Relaxed point defects in Pt7Au (Fm-3m)

Each is one defect in a periodic cell, named by the atoms that it adds and removes. Nearby atoms may have rearranged, and its site needn't be the most stable one. Unless it was free, the lattice is the bulk crystal's, which may come from another functional.

One interstitial Al atom (AlAu8Pt56, net moment 5 μB), relaxed in r2SCAN with the lattice free:
65
Lattice="-7.9814 0 7.9814 0 -7.9814 7.9814 15.9629 15.9629 -15.9629" pbc="T T T"
Pt 15.908 13.962 -13.93
Pt 14.01 13.962 -12.032
Pt 15.908 10.016 -9.985
Pt 14.01 11.915 -9.985
Pt 11.967 11.976 -7.992
Pt 9.974 9.933 -7.93
Pt 9.974 8.035 -6.032
Pt 7.954 9.975 -5.99
Pt 9.974 11.915 -5.949
Pt 9.978 5.984 -4.334
Pt 5.946 5.988 -4.05
Pt 9.974 10.016 -4.05
Pt 7.989 3.995 -3.989
Au 11.943 4.019 -3.964
Au 8.013 7.949 -3.964
Pt 11.967 7.973 -3.989
Pt 5.987 9.975 -4.023
Pt 4.047 2.035 -1.996
Pt 9.978 3.649 -1.999
Pt 5.946 3.933 -1.996
Pt 3.993 5.984 -1.999
Pt 7.643 5.984 -1.999
Al 9.978 5.984 -1.999
Pt 5.946 8.035 -2.003
Pt 4.047 9.933 -2.003
Pt 5.987 1.993 0.025
Pt 3.987 3.993 -0.008
Au 8.013 4.019 -0.035
Pt 1.996 5.984 -0.003
Au 3.988 7.976 -0.008
Pt 7.989 7.973 -0.01
Pt 2 2.035 0.052
Pt 5.946 5.98 0.052
Pt 2 3.933 1.95
Pt -0.055 5.988 1.95
Pt 4.047 5.98 1.95
Pt 4.047 -1.994 2.033
Pt 5.987 0.027 1.991
Pt 2 0.054 2.033
Pt -0.024 1.993 1.991
Pt 4.02 1.993 1.991
Pt 5.987 3.96 1.991
Pt 2 1.952 3.931
Pt 0.005 -3.988 3.991
Au 3.988 -3.989 3.99
Pt 1.996 -1.997 3.985
Au 0.005 -0.006 3.99
Pt 3.987 -0.006 3.991
Pt -1.994 1.993 3.962
Pt 1.996 -3.994 5.982
Pt -3.65 -1.997 5.982
Pt 0 -1.997 5.982
Pt 1.996 0 5.982
Pt -1.953 0.054 5.986
Pt -0.055 1.952 5.986
Au -4.02 -0.033 7.947
Pt -1.994 -5.988 8.002
Au 0.005 -3.989 7.974
Pt -1.953 -1.994 8.033
Pt 0.005 -0.006 7.973
Pt -5.985 -1.997 8.317
Pt -1.994 -7.959 9.973
Pt -3.965 -5.988 9.973
Pt -1.994 -4.018 9.973
Pt -5.985 -7.644 13.963
